Relaxed structures from a DFT study of H2 adsorbed on Ru(0001) precovered with 1.3 cymene per nm²

They can include metastable forms and reference structures, such as a clean host or a free molecule. Learned potentials proposed many of the starting structures, and made any amorphous part.

A slab (C20H30Ru100), relaxed in rev-vdW-DF2 with the first 50 atoms held:
150
Lattice="13.5531 0 0 -6.7765 11.7373 0 0 0 25" pbc="T T F"
Ru 0 1.565 6
Ru 2.711 1.565 6
Ru 5.421 1.565 6
Ru 8.132 1.565 6
Ru 10.842 1.565 6
Ru -1.355 3.912 6
Ru 1.355 3.912 6
Ru 4.066 3.912 6
Ru 6.777 3.912 6
Ru 9.487 3.912 6
Ru -2.711 6.26 6
Ru 0 6.26 6
Ru 2.711 6.26 6
Ru 5.421 6.26 6
Ru 8.132 6.26 6
Ru -4.066 8.607 6
Ru -1.355 8.607 6
Ru 1.355 8.607 6
Ru 4.066 8.607 6
Ru 6.776 8.607 6
Ru -5.421 10.955 6
Ru -2.711 10.955 6
Ru 0 10.955 6
Ru 2.711 10.955 6
Ru 5.421 10.955 6
Ru 1.355 0.782 8.138
Ru 4.066 0.782 8.138
Ru 6.777 0.782 8.138
Ru 9.487 0.782 8.138
Ru 12.198 0.782 8.138
Ru 0 3.13 8.138
Ru 2.711 3.13 8.138
Ru 5.421 3.13 8.138
Ru 8.132 3.13 8.138
Ru 10.843 3.13 8.138
Ru -1.355 5.477 8.138
Ru 1.355 5.477 8.138
Ru 4.066 5.477 8.138
Ru 6.777 5.477 8.138
Ru 9.487 5.477 8.138
Ru -2.711 7.825 8.138
Ru 0 7.825 8.138
Ru 2.711 7.825 8.138
Ru 5.421 7.825 8.138
Ru 8.132 7.825 8.138
Ru -4.066 10.172 8.138
Ru -1.355 10.172 8.138
Ru 1.355 10.172 8.138
Ru 4.066 10.172 8.138
Ru 6.777 10.172 8.138
Ru 9.486 3.909 10.248
Ru 0.002 1.566 10.267
Ru 2.712 1.565 10.252
Ru 5.415 1.562 10.271
Ru 8.132 1.564 10.276
Ru 10.844 1.565 10.278
Ru -1.358 3.913 10.289
Ru 1.36 3.904 10.279
Ru 4.066 3.902 10.275
Ru 6.778 3.912 10.287
Ru -2.712 6.253 10.276
Ru 0.003 6.256 10.292
Ru 2.71 6.259 10.258
Ru 5.426 6.262 10.28
Ru 8.131 6.254 10.276
Ru -4.068 8.603 10.268
Ru -1.356 8.605 10.278
Ru 1.367 8.613 10.261
Ru 4.069 8.608 10.269
Ru 6.779 8.608 10.278
Ru 2.712 10.948 10.281
Ru -5.416 10.953 10.274
Ru -2.713 10.951 10.27
Ru -0.003 10.955 10.256
Ru 5.423 10.954 10.264
Ru 6.768 0.743 12.313
Ru 12.204 0.747 12.317
Ru -0.001 3.135 12.344
Ru 5.414 3.136 12.334
Ru 1.353 5.494 12.331
Ru 4.081 5.522 12.32
Ru 6.737 5.504 12.349
Ru 5.432 7.832 12.334
Ru -2.704 7.868 12.338
Ru 8.116 7.857 12.327
Ru -4.061 10.123 12.331
Ru -1.329 10.175 12.326
Ru 4.099 10.162 12.332
Ru 6.752 10.155 12.33
Ru 9.492 0.731 12.357
Ru 1.34 0.761 12.36
Ru 4.084 0.758 12.399
Ru 8.099 3.106 12.366
Ru 10.87 3.11 12.367
Ru -1.3 5.485 12.363
Ru 9.483 5.514 12.406
Ru 0.001 7.833 12.38
Ru 2.733 7.819 12.357
Ru 1.335 10.182 12.357
Ru 2.734 3.187 12.454
H -1.328 7.103 13.439
H 1.391 8.624 13.432
H 9.46 0.278 14.207
C 1.429 2.358 14.369
C 8.21 4.659 14.397
C 1.551 0.912 14.502
C 3.857 2.625 14.466
C 8.214 3.213 14.528
C 10.689 3.25 14.538
C 10.651 4.696 14.452
C 2.871 0.336 14.628
C 4.019 1.178 14.562
C 9.463 2.497 14.61
H 0.435 2.78 14.611
C 2.558 3.245 14.591
C 9.42 5.439 14.554
H 4.162 5.538 14.618
H 4.732 3.228 14.749
H -1.981 5.219 14.747
H 1.612 5.168 14.733
H 7.266 5.167 14.666
H -4.459 9.965 14.774
H 7.315 2.753 14.938
H 0.717 0.365 14.954
H 4.954 0.8 14.987
H 11.594 2.814 14.96
H 8.481 7.324 15.047
C 9.489 1.049 15.078
H -3.29 7.356 15.104
H 11.658 0.763 15.157
H -2.756 10.322 15.199
C -3.784 10.707 15.248
H 7.334 0.712 15.262
C 2.323 4.554 15.341
C 9.377 6.736 15.318
C 3.586 5.378 15.556
C 10.774 0.653 15.807
C 8.247 0.639 15.875
H 3.335 6.379 15.935
H 3.945 11.33 16.092
H 1.563 11.325 16.182
H 4.265 4.892 16.277
H -4.091 10.769 16.31
H 9.344 6.54 16.407
H 0.671 3.788 16.58
H 10.916 1.258 16.718
C 1.645 4.285 16.696
H 8.131 1.263 16.776
H 1.48 5.232 17.233
H 2.282 3.641 17.325

A slab (C20H30Ru100), relaxed in rev-vdW-DF2 with the first 50 atoms held:
150
Lattice="13.5531 0 0 -6.7765 11.7373 0 0 0 25" pbc="T T F"
Ru 0 1.565 6
Ru 2.711 1.565 6
Ru 5.421 1.565 6
Ru 8.132 1.565 6
Ru 10.842 1.565 6
Ru -1.355 3.912 6
Ru 1.355 3.912 6
Ru 4.066 3.912 6
Ru 6.777 3.912 6
Ru 9.487 3.912 6
Ru -2.711 6.26 6
Ru 0 6.26 6
Ru 2.711 6.26 6
Ru 5.421 6.26 6
Ru 8.132 6.26 6
Ru -4.066 8.607 6
Ru -1.355 8.607 6
Ru 1.355 8.607 6
Ru 4.066 8.607 6
Ru 6.776 8.607 6
Ru -5.421 10.955 6
Ru -2.711 10.955 6
Ru 0 10.955 6
Ru 2.711 10.955 6
Ru 5.421 10.955 6
Ru 1.355 0.782 8.138
Ru 4.066 0.782 8.138
Ru 6.777 0.782 8.138
Ru 9.487 0.782 8.138
Ru 12.198 0.782 8.138
Ru 0 3.13 8.138
Ru 2.711 3.13 8.138
Ru 5.421 3.13 8.138
Ru 8.132 3.13 8.138
Ru 10.843 3.13 8.138
Ru -1.355 5.477 8.138
Ru 1.355 5.477 8.138
Ru 4.066 5.477 8.138
Ru 6.777 5.477 8.138
Ru 9.487 5.477 8.138
Ru -2.711 7.825 8.138
Ru 0 7.825 8.138
Ru 2.711 7.825 8.138
Ru 5.421 7.825 8.138
Ru 8.132 7.825 8.138
Ru -4.066 10.172 8.138
Ru -1.355 10.172 8.138
Ru 1.355 10.172 8.138
Ru 4.066 10.172 8.138
Ru 6.777 10.172 8.138
Ru 2.712 6.263 10.249
Ru 2.712 10.947 10.248
Ru -2.711 10.959 10.248
Ru 0 1.566 10.292
Ru 2.716 1.562 10.293
Ru 5.422 1.567 10.283
Ru 8.136 1.571 10.283
Ru 10.846 1.57 10.262
Ru -1.359 3.917 10.271
Ru 1.364 3.918 10.276
Ru 4.066 3.919 10.269
Ru 6.781 3.917 10.271
Ru 9.485 3.908 10.266
Ru -2.709 6.263 10.284
Ru 0.006 6.261 10.276
Ru 5.419 6.262 10.276
Ru 8.13 6.266 10.278
Ru -4.06 8.607 10.278
Ru -1.36 8.611 10.286
Ru 1.359 8.609 10.279
Ru 4.071 8.611 10.283
Ru 6.785 8.61 10.276
Ru -5.416 10.959 10.275
Ru 0.007 10.959 10.272
Ru 5.414 10.959 10.267
Ru 6.804 0.81 12.344
Ru 12.228 0.773 12.331
Ru -0.023 3.099 12.326
Ru 2.702 3.125 12.344
Ru 10.859 3.149 12.332
Ru 5.447 3.155 12.319
Ru 8.119 3.171 12.331
Ru -1.402 5.473 12.325
Ru 6.81 5.457 12.333
Ru 9.48 5.481 12.341
Ru -0.007 7.82 12.341
Ru 8.12 7.791 12.328
Ru 5.467 7.853 12.349
Ru 1.379 10.168 12.316
Ru 4.074 10.194 12.325
Ru 6.736 10.183 12.322
Ru 1.308 0.806 12.353
Ru 4.072 0.82 12.375
Ru 9.51 0.798 12.429
Ru 1.302 5.451 12.43
Ru 4.091 5.468 12.369
Ru -2.706 7.772 12.354
Ru 2.714 7.855 12.377
Ru -4.107 10.149 12.408
Ru -1.322 10.161 12.361
H 9.724 1.319 14.036
H 9.599 0.335 14.065
H 7.155 0.956 14.252
H 5.681 7.995 14.35
C 2.555 4.766 14.405
C 1.27 6.84 14.412
C -2.785 9.499 14.405
C -4.062 11.585 14.413
C 3.941 0.613 14.546
C 3.8 5.512 14.526
C 2.495 7.615 14.544
C -4.069 10.147 14.546
C -1.541 10.239 14.524
C 1.268 5.403 14.566
C -1.57 11.678 14.63
H 1.783 0.372 14.685
H 2.601 3.696 14.674
C 3.759 6.948 14.654
H 0.333 7.358 14.686
H -2.744 8.43 14.676
H -0.694 9.701 14.948
H 3.849 1.616 14.96
H 5.621 2.719 15.037
H 0.102 3.636 15.026
H 4.646 4.976 14.956
H 8.319 8.389 15.015
H 2.392 8.62 14.952
H 7.396 9.918 15.025
C 6.44 0.692 15.116
H -0.828 5.154 15.054
C 4.974 7.693 15.198
H 4.159 9.727 15.175
C 0.152 4.707 15.296
C -5.186 9.461 15.281
H 6.335 6.003 15.536
H 0.989 10.722 15.494
C 6.137 2.05 15.749
C 4.618 9.014 15.882
H 7.079 2.548 16.021
C 0.562 11.585 16.028
C 5.852 6.816 16.1
H 5.527 9.489 16.275
H 8.18 0.459 16.385
H 0.306 4.779 16.39
H -5.038 9.541 16.376
H 6.652 7.425 16.543
H 5.52 1.94 16.655
H 3.926 8.849 16.724
H 5.26 6.378 16.92
H 0 11.22 16.903

A slab (C20H30Ru100), relaxed in rev-vdW-DF2 with the first 50 atoms held:
150
Lattice="13.5531 0 0 -6.7765 11.7373 0 0 0 25" pbc="T T F"
Ru 0 1.565 6
Ru 2.711 1.565 6
Ru 5.421 1.565 6
Ru 8.132 1.565 6
Ru 10.842 1.565 6
Ru -1.355 3.912 6
Ru 1.355 3.912 6
Ru 4.066 3.912 6
Ru 6.777 3.912 6
Ru 9.487 3.912 6
Ru -2.711 6.26 6
Ru 0 6.26 6
Ru 2.711 6.26 6
Ru 5.421 6.26 6
Ru 8.132 6.26 6
Ru -4.066 8.607 6
Ru -1.355 8.607 6
Ru 1.355 8.607 6
Ru 4.066 8.607 6
Ru 6.776 8.607 6
Ru -5.421 10.955 6
Ru -2.711 10.955 6
Ru 0 10.955 6
Ru 2.711 10.955 6
Ru 5.421 10.955 6
Ru 1.355 0.782 8.138
Ru 4.066 0.782 8.138
Ru 6.777 0.782 8.138
Ru 9.487 0.782 8.138
Ru 12.198 0.782 8.138
Ru 0 3.13 8.138
Ru 2.711 3.13 8.138
Ru 5.421 3.13 8.138
Ru 8.132 3.13 8.138
Ru 10.843 3.13 8.138
Ru -1.355 5.477 8.138
Ru 1.355 5.477 8.138
Ru 4.066 5.477 8.138
Ru 6.777 5.477 8.138
Ru 9.487 5.477 8.138
Ru -2.711 7.825 8.138
Ru 0 7.825 8.138
Ru 2.711 7.825 8.138
Ru 5.421 7.825 8.138
Ru 8.132 7.825 8.138
Ru -4.066 10.172 8.138
Ru -1.355 10.172 8.138
Ru 1.355 10.172 8.138
Ru 4.066 10.172 8.138
Ru 6.777 10.172 8.138
Ru 2.713 6.262 10.249
Ru 2.713 10.946 10.248
Ru -2.711 10.959 10.248
Ru 0 1.565 10.291
Ru 2.715 1.563 10.292
Ru 5.422 1.567 10.284
Ru 8.137 1.57 10.282
Ru 10.846 1.57 10.264
Ru -1.358 3.918 10.27
Ru 1.363 3.918 10.275
Ru 4.067 3.92 10.272
Ru 6.782 3.917 10.271
Ru 9.486 3.908 10.265
Ru -2.708 6.263 10.285
Ru 0.006 6.262 10.277
Ru 5.42 6.261 10.275
Ru 8.131 6.266 10.277
Ru -4.06 8.607 10.278
Ru -1.36 8.611 10.288
Ru 1.358 8.609 10.275
Ru 4.07 8.61 10.284
Ru 6.785 8.61 10.276
Ru -5.415 10.959 10.275
Ru 0.007 10.959 10.271
Ru 5.414 10.957 10.268
Ru 6.805 0.808 12.344
Ru 12.229 0.773 12.331
Ru -0.026 3.099 12.325
Ru 2.698 3.129 12.344
Ru 10.859 3.149 12.331
Ru 5.449 3.153 12.32
Ru 8.12 3.169 12.332
Ru -1.4 5.475 12.327
Ru 6.813 5.454 12.332
Ru 9.481 5.48 12.341
Ru -0.007 7.825 12.341
Ru 8.121 7.792 12.327
Ru 5.468 7.851 12.349
Ru 1.381 10.166 12.316
Ru 4.074 10.191 12.328
Ru 6.735 10.182 12.323
Ru 1.308 0.807 12.354
Ru 4.072 0.822 12.374
Ru 9.513 0.798 12.428
Ru 1.304 5.446 12.43
Ru 4.095 5.465 12.376
Ru -2.707 7.773 12.354
Ru 2.715 7.851 12.369
Ru -4.105 10.148 12.407
Ru -1.322 10.162 12.363
H 9.703 1.297 14.044
H 9.634 0.307 14.052
H 7.165 0.94 14.248
H 5.706 7.955 14.347
C 2.501 4.726 14.407
C 1.331 6.866 14.408
C -2.817 9.507 14.408
C -4.052 11.617 14.407
C 3.964 0.623 14.543
C 3.781 5.409 14.541
C 2.595 7.58 14.528
C -4.088 10.179 14.545
C -1.559 10.224 14.527
C 1.251 5.432 14.567
C -1.56 11.663 14.632
H 1.801 0.422 14.677
H 2.491 3.656 14.68
C 3.824 6.838 14.655
H 0.423 7.435 14.678
H -2.795 8.438 14.682
H 3.89 1.628 14.957
H 0.001 3.73 15.046
H 4.602 4.825 14.956
H -0.86 5.288 15.036
H 8.272 8.447 15.021
H 2.546 8.584 14.951
H -0.723 9.67 14.952
H 7.369 9.988 15.016
C 6.463 0.653 15.117
H 5.669 2.689 15.101
H 6.426 5.796 15.236
C 5.073 7.523 15.199
C 0.097 4.801 15.297
C -5.22 9.519 15.28
H 1.004 10.663 15.42
H 4.299 9.557 15.471
C 6.18 1.996 15.791
C 6.023 6.563 15.919
C 0.597 11.515 15.987
H 7.129 2.474 16.072
C 4.751 8.747 16.064
H 8.229 0.372 16.34
H 6.881 7.119 16.321
H 0.242 4.889 16.391
H -5.078 9.606 16.375
H 5.676 9.143 16.505
H 5.566 1.866 16.697
H 5.516 6.062 16.76
H 4.066 8.479 16.885
H 0.053 11.133 16.865

A slab (C20H30Ru100), relaxed in rev-vdW-DF2 with the first 50 atoms held:
150
Lattice="13.5531 0 0 -6.7765 11.7373 0 0 0 25" pbc="T T F"
Ru 0 1.565 6
Ru 2.711 1.565 6
Ru 5.421 1.565 6
Ru 8.132 1.565 6
Ru 10.842 1.565 6
Ru -1.355 3.912 6
Ru 1.355 3.912 6
Ru 4.066 3.912 6
Ru 6.777 3.912 6
Ru 9.487 3.912 6
Ru -2.711 6.26 6
Ru 0 6.26 6
Ru 2.711 6.26 6
Ru 5.421 6.26 6
Ru 8.132 6.26 6
Ru -4.066 8.607 6
Ru -1.355 8.607 6
Ru 1.355 8.607 6
Ru 4.066 8.607 6
Ru 6.776 8.607 6
Ru -5.421 10.955 6
Ru -2.711 10.955 6
Ru 0 10.955 6
Ru 2.711 10.955 6
Ru 5.421 10.955 6
Ru 1.355 0.782 8.138
Ru 4.066 0.782 8.138
Ru 6.777 0.782 8.138
Ru 9.487 0.782 8.138
Ru 12.198 0.782 8.138
Ru 0 3.13 8.138
Ru 2.711 3.13 8.138
Ru 5.421 3.13 8.138
Ru 8.132 3.13 8.138
Ru 10.843 3.13 8.138
Ru -1.355 5.477 8.138
Ru 1.355 5.477 8.138
Ru 4.066 5.477 8.138
Ru 6.777 5.477 8.138
Ru 9.487 5.477 8.138
Ru -2.711 7.825 8.138
Ru 0 7.825 8.138
Ru 2.711 7.825 8.138
Ru 5.421 7.825 8.138
Ru 8.132 7.825 8.138
Ru -4.066 10.172 8.138
Ru -1.355 10.172 8.138
Ru 1.355 10.172 8.138
Ru 4.066 10.172 8.138
Ru 6.777 10.172 8.138
Ru 9.482 3.908 10.248
Ru 0 1.564 10.264
Ru 2.711 1.565 10.255
Ru 5.413 1.563 10.274
Ru 8.129 1.565 10.279
Ru 10.842 1.561 10.277
Ru -1.361 3.916 10.297
Ru 1.36 3.904 10.283
Ru 4.067 3.901 10.277
Ru 6.779 3.911 10.291
Ru -2.706 6.256 10.27
Ru 0.001 6.255 10.291
Ru 2.701 6.261 10.258
Ru 5.426 6.261 10.282
Ru 8.129 6.252 10.277
Ru -4.065 8.599 10.279
Ru -1.36 8.606 10.273
Ru 1.365 8.613 10.251
Ru 4.065 8.605 10.278
Ru 6.776 8.609 10.279
Ru -0.005 10.946 10.257
Ru 2.708 10.946 10.29
Ru -5.419 10.954 10.272
Ru -2.71 10.953 10.274
Ru 5.423 10.952 10.262
Ru 6.767 0.744 12.32
Ru 12.203 0.742 12.318
Ru -0.004 3.132 12.342
Ru 5.418 3.137 12.338
Ru -1.321 5.47 12.348
Ru 1.351 5.489 12.33
Ru 4.078 5.521 12.322
Ru 2.731 7.838 12.33
Ru 5.428 7.832 12.338
Ru -2.718 7.865 12.322
Ru 8.113 7.86 12.325
Ru -4.064 10.125 12.328
Ru -1.331 10.179 12.327
Ru 1.348 10.176 12.332
Ru 4.086 10.158 12.338
Ru 6.748 10.158 12.332
Ru 9.488 0.729 12.351
Ru 1.337 0.759 12.361
Ru 4.085 0.758 12.403
Ru 8.103 3.11 12.368
Ru 10.868 3.109 12.365
Ru 6.738 5.508 12.353
Ru 9.492 5.527 12.421
Ru -0.011 7.826 12.437
Ru 2.734 3.189 12.453
H 0.584 8.1 14.013
H -0.317 7.709 14.109
H 9.472 0.368 14.243
C 1.426 2.355 14.371
C 8.25 4.74 14.411
C 10.691 4.772 14.419
C 1.56 0.91 14.501
C 3.851 2.644 14.472
C 8.25 3.29 14.53
C 10.725 3.322 14.533
C 2.887 0.346 14.629
C 4.026 1.199 14.568
C 9.498 2.576 14.627
H 0.428 2.767 14.61
C 2.547 3.253 14.591
H 4.154 5.543 14.629
C 9.461 5.514 14.562
H 1.605 5.179 14.692
H 7.307 5.249 14.679
H -1.934 5.3 14.698
H 4.721 3.254 14.756
H -4.426 9.971 14.772
H 0.731 0.356 14.953
H 4.965 0.828 14.989
H 7.352 2.837 14.95
H 11.631 2.891 14.959
H 8.539 7.41 15.049
C 9.519 1.132 15.11
H -3.23 7.436 15.055
H 11.686 0.832 15.16
H -2.729 10.344 15.205
H 7.365 0.808 15.323
C 2.299 4.569 15.325
C 9.439 6.823 15.306
C -3.76 10.719 15.25
C 3.56 5.391 15.557
C 10.811 0.734 15.825
C 8.284 0.741 15.928
H 3.306 6.395 15.926
H 3.98 11.413 16.12
H 4.224 4.907 16.294
H -4.074 10.777 16.31
H 1.6 11.432 16.253
H 9.437 6.646 16.398
H 0.609 3.833 16.53
H 10.972 1.345 16.729
C 1.586 4.321 16.665
H 8.178 1.381 16.819
H 1.417 5.275 17.187
H 2.2 3.678 17.316

A slab (C20H30Ru100), relaxed in rev-vdW-DF2 with the first 50 atoms held:
150
Lattice="13.5531 0 0 -6.7765 11.7373 0 0 0 25" pbc="T T F"
Ru 0 1.565 6
Ru 2.711 1.565 6
Ru 5.421 1.565 6
Ru 8.132 1.565 6
Ru 10.842 1.565 6
Ru -1.355 3.912 6
Ru 1.355 3.912 6
Ru 4.066 3.912 6
Ru 6.777 3.912 6
Ru 9.487 3.912 6
Ru -2.711 6.26 6
Ru 0 6.26 6
Ru 2.711 6.26 6
Ru 5.421 6.26 6
Ru 8.132 6.26 6
Ru -4.066 8.607 6
Ru -1.355 8.607 6
Ru 1.355 8.607 6
Ru 4.066 8.607 6
Ru 6.776 8.607 6
Ru -5.421 10.955 6
Ru -2.711 10.955 6
Ru 0 10.955 6
Ru 2.711 10.955 6
Ru 5.421 10.955 6
Ru 1.355 0.782 8.138
Ru 4.066 0.782 8.138
Ru 6.777 0.782 8.138
Ru 9.487 0.782 8.138
Ru 12.198 0.782 8.138
Ru 0 3.13 8.138
Ru 2.711 3.13 8.138
Ru 5.421 3.13 8.138
Ru 8.132 3.13 8.138
Ru 10.843 3.13 8.138
Ru -1.355 5.477 8.138
Ru 1.355 5.477 8.138
Ru 4.066 5.477 8.138
Ru 6.777 5.477 8.138
Ru 9.487 5.477 8.138
Ru -2.711 7.825 8.138
Ru 0 7.825 8.138
Ru 2.711 7.825 8.138
Ru 5.421 7.825 8.138
Ru 8.132 7.825 8.138
Ru -4.066 10.172 8.138
Ru -1.355 10.172 8.138
Ru 1.355 10.172 8.138
Ru 4.066 10.172 8.138
Ru 6.777 10.172 8.138
Ru 8.127 1.568 10.248
Ru 0 1.565 10.278
Ru 2.707 1.565 10.261
Ru 5.418 1.565 10.278
Ru 10.838 1.571 10.275
Ru -1.354 3.908 10.284
Ru 1.356 3.913 10.27
Ru 4.059 3.917 10.283
Ru 6.776 3.918 10.281
Ru 9.486 3.91 10.289
Ru -2.715 6.266 10.278
Ru -0.001 6.263 10.264
Ru 2.711 6.259 10.273
Ru 5.42 6.265 10.263
Ru 8.131 6.269 10.274
Ru -4.068 8.605 10.253
Ru -1.364 8.609 10.278
Ru 1.352 8.605 10.291
Ru 4.065 8.608 10.278
Ru 6.773 8.611 10.271
Ru -5.424 10.952 10.272
Ru -2.713 10.954 10.265
Ru 0.004 10.957 10.29
Ru 2.704 10.954 10.276
Ru 5.413 10.959 10.271
Ru 1.36 0.813 12.331
Ru 4.029 0.8 12.318
Ru 12.241 0.782 12.325
Ru 0.008 3.114 12.339
Ru 2.69 3.125 12.335
Ru -1.323 5.439 12.328
Ru 1.369 5.473 12.334
Ru 4.062 5.496 12.336
Ru 6.75 5.505 12.322
Ru 9.499 5.478 12.337
Ru 0.046 7.82 12.335
Ru 2.723 7.825 12.344
Ru 5.392 7.804 12.334
Ru 4.087 10.136 12.326
Ru -1.35 10.17 12.342
Ru 6.73 10.199 12.332
Ru 6.746 0.766 12.365
Ru 9.533 0.756 12.415
Ru 10.888 3.146 12.352
Ru 5.377 3.156 12.356
Ru 8.132 3.166 12.365
Ru 8.104 7.821 12.4
Ru 1.358 10.12 12.357
Ru -4.074 10.198 12.359
Ru -2.66 7.778 12.457
H 5.048 3.345 14.229
C 8.255 0.092 14.412
C 9.466 2.211 14.411
C -2.723 9.297 14.366
C 6.988 0.797 14.527
C 8.217 2.946 14.527
C -3.723 7.072 14.467
C -4.032 9.928 14.497
C 9.52 0.774 14.555
C 6.967 2.235 14.616
H -1.339 5.342 14.604
C 8.5 7.664 14.562
C -2.53 7.876 14.594
C -5.197 9.081 14.622
H -1.855 9.941 14.606
H 10.382 2.765 14.684
H 9.906 6.01 14.747
H 6.792 10.607 14.719
H 1.464 10.76 14.687
H -0.396 7.74 14.758
H 8.281 3.949 14.949
H 6.158 0.236 14.955
H 11.619 0.605 15.047
H 7.7 7.05 14.985
H 3.959 10.791 15.047
H -4.079 10.921 14.956
C 5.711 2.95 15.095
H 4.363 1.228 15.202
H 6.27 8.964 15.21
C 7.111 9.671 15.228
C 10.657 0.126 15.299
H 6.516 4.978 15.25
C -1.287 7.42 15.353
C -1.202 5.912 15.551
H 1.048 1.498 15.662
C 4.731 2.045 15.845
C 5.993 4.236 15.875
H -0.213 5.627 15.936
H 3.85 2.629 16.147
H 5.042 4.694 16.183
H -1.969 5.554 16.259
H 7.32 9.956 16.276
H 10.503 0.215 16.392
H 1.074 1.307 16.392
H -1.154 9.22 16.613
H 5.197 1.615 16.747
C -1.201 8.126 16.717
H 6.595 4.031 16.775
H -0.301 7.798 17.259
H -2.082 7.881 17.335

A slab (C20H30Ru100), relaxed in rev-vdW-DF2 with the first 50 atoms held:
150
Lattice="13.5531 0 0 -6.7765 11.7373 0 0 0 27.5" pbc="T T F"
Ru 0 1.565 6
Ru 2.711 1.565 6
Ru 5.421 1.565 6
Ru 8.132 1.565 6
Ru 10.842 1.565 6
Ru -1.355 3.912 6
Ru 1.355 3.912 6
Ru 4.066 3.912 6
Ru 6.777 3.912 6
Ru 9.487 3.912 6
Ru -2.711 6.26 6
Ru 0 6.26 6
Ru 2.711 6.26 6
Ru 5.421 6.26 6
Ru 8.132 6.26 6
Ru -4.066 8.607 6
Ru -1.355 8.607 6
Ru 1.355 8.607 6
Ru 4.066 8.607 6
Ru 6.776 8.607 6
Ru -5.421 10.955 6
Ru -2.711 10.955 6
Ru 0 10.955 6
Ru 2.711 10.955 6
Ru 5.421 10.955 6
Ru 1.355 0.782 8.138
Ru 4.066 0.782 8.138
Ru 6.777 0.782 8.138
Ru 9.487 0.782 8.138
Ru 12.198 0.782 8.138
Ru 0 3.13 8.138
Ru 2.711 3.13 8.138
Ru 5.421 3.13 8.138
Ru 8.132 3.13 8.138
Ru 10.843 3.13 8.138
Ru -1.355 5.477 8.138
Ru 1.355 5.477 8.138
Ru 4.066 5.477 8.138
Ru 6.777 5.477 8.138
Ru 9.487 5.477 8.138
Ru -2.711 7.825 8.138
Ru 0 7.825 8.138
Ru 2.711 7.825 8.138
Ru 5.421 7.825 8.138
Ru 8.132 7.825 8.138
Ru -4.066 10.172 8.138
Ru -1.355 10.172 8.138
Ru 1.355 10.172 8.138
Ru 4.066 10.172 8.138
Ru 6.777 10.172 8.138
Ru 9.485 3.91 10.248
Ru 0.001 1.565 10.264
Ru 2.713 1.566 10.253
Ru 5.414 1.56 10.275
Ru 8.129 1.562 10.281
Ru 10.842 1.561 10.276
Ru -1.359 3.915 10.289
Ru 1.358 3.904 10.279
Ru 4.063 3.903 10.278
Ru 6.779 3.912 10.289
Ru -2.708 6.255 10.277
Ru 0.004 6.258 10.29
Ru 2.708 6.258 10.265
Ru 5.424 6.262 10.284
Ru 8.13 6.254 10.277
Ru -4.065 8.601 10.272
Ru -1.355 8.606 10.279
Ru 1.357 8.608 10.273
Ru 4.066 8.609 10.271
Ru 6.776 8.608 10.278
Ru 2.711 10.947 10.283
Ru -5.417 10.953 10.271
Ru -2.713 10.951 10.271
Ru -0.003 10.954 10.263
Ru 5.422 10.954 10.262
Ru 6.765 0.748 12.322
Ru 12.204 0.744 12.318
Ru -0.002 3.136 12.341
Ru 5.418 3.137 12.337
Ru 1.337 5.514 12.336
Ru 4.081 5.52 12.327
Ru -0.004 7.834 12.342
Ru 2.709 7.837 12.333
Ru 5.432 7.836 12.337
Ru -2.69 7.861 12.326
Ru 8.11 7.862 12.325
Ru -4.062 10.122 12.332
Ru -1.318 10.155 12.333
Ru 1.342 10.158 12.336
Ru 4.083 10.156 12.336
Ru 6.746 10.161 12.33
Ru 9.49 0.73 12.357
Ru 1.339 0.761 12.359
Ru 4.084 0.757 12.401
Ru 8.104 3.11 12.368
Ru 10.871 3.112 12.36
Ru -1.31 5.503 12.355
Ru 6.739 5.508 12.352
Ru 9.49 5.529 12.418
Ru 2.728 3.192 12.459
H 9.493 0.361 14.232
C 1.445 2.379 14.369
C 8.254 4.751 14.413
C 10.695 4.767 14.409
C 1.552 0.93 14.497
C 3.873 2.622 14.468
C 8.246 3.301 14.53
C 10.722 3.317 14.52
C 2.868 0.343 14.624
C 4.024 1.175 14.563
C 9.489 2.578 14.615
H 0.455 2.81 14.612
C 2.581 3.255 14.597
H 4.183 5.549 14.601
C 9.471 5.517 14.559
H 4.755 3.218 14.748
H -1.924 5.291 14.682
H 7.316 5.265 14.685
H -4.468 9.971 14.745
H 1.636 5.173 14.762
H 11.624 2.882 14.95
H 0.715 0.392 14.954
H 4.955 0.788 14.986
H 7.347 2.852 14.953
H -3.2 7.43 15.047
H 8.568 7.421 15.05
C 9.504 1.133 15.097
H 11.67 0.839 15.195
H -2.773 10.324 15.206
C -3.801 10.71 15.237
H 7.349 0.799 15.254
C 9.464 6.826 15.302
C 2.358 4.56 15.356
C 3.623 5.384 15.549
C 10.783 0.747 15.845
C 8.253 0.732 15.881
H 3.379 6.384 15.935
H 1.564 11.42 16.2
H 3.948 11.431 16.152
H 4.318 4.899 16.255
H -4.133 10.763 16.292
H 9.467 6.649 16.394
H 0.737 3.773 16.618
H 10.925 1.372 16.741
C 1.707 4.281 16.721
H 8.121 1.364 16.773
H 2.36 3.642 17.338
H 1.54 5.224 17.263
H -0.659 3.041 18.897
H -0.831 2.456 19.334
